Relaxed crystal structures

Cu2MgGeSe2S2 (C2), relaxed in r2SCAN:
{"group": "C2", "cell": {"a": 12.057, "b": 5.567, "c": 5.58, "beta": 116.98}, "sites": [["Cu", "4c", 0.2505, 0, 0.2796], ["Mg", "2a", 0, 0.5119, 0], ["Ge", "2b", 0, 0.9877, 0.5], ["Se", "4c", 0.1345, 0.2308, 0.8692], ["S", "4c", 0.1281, 0.7624, 0.394]]}

Cu2MgSiTe2S2 (C2), relaxed in r2SCAN:
{"group": "C2", "cell": {"a": 12.224, "b": 5.765, "c": 5.763, "beta": 116.06}, "sites": [["Cu", "4c", 0.2495, 0, 0.3], ["Mg", "2a", 0, 0.5395, 0], ["Si", "2b", 0, 0.9614, 0.5], ["Te", "4c", 0.1352, 0.2205, 0.8656], ["S", "4c", 0.1239, 0.7619, 0.3989]]}

CaCu2SiSe2S2 (C2), relaxed in r2SCAN:
{"group": "C2", "cell": {"a": 10.953, "b": 6.022, "c": 6.041, "beta": 121.55}, "sites": [["Cu", "4c", 0.2504, 0, 0.2747], ["Ca", "2a", 0, 0.5158, 0], ["Si", "2b", 0, 0.9826, 0.5], ["Se", "4c", 0.1419, 0.1997, 0.8513], ["S", "4c", 0.1373, 0.7829, 0.4308]]}

Ag2MgSiSe2S2 (C2), relaxed in r2SCAN:
{"group": "C2", "cell": {"a": 13.09, "b": 5.599, "c": 5.615, "beta": 114.99}, "sites": [["Ag", "4c", 0.25, 0, 0.2871], ["Mg", "2a", 0, 0.5019, 0], ["Si", "2b", 0, 0.985, 0.5], ["Se", "4c", 0.1167, 0.219, 0.8402], ["S", "4c", 0.1044, 0.7692, 0.378]]}

Ag2MgGeSe2S2 (C2), relaxed in r2SCAN:
{"group": "C2", "cell": {"a": 13.228, "b": 5.651, "c": 5.676, "beta": 115.06}, "sites": [["Ag", "4c", 0.2502, 0, 0.2876], ["Mg", "2a", 0, 0.5042, 0], ["Ge", "2b", 0, 0.9892, 0.5], ["Se", "4c", 0.1202, 0.2274, 0.8513], ["S", "4c", 0.1081, 0.7636, 0.3747]]}
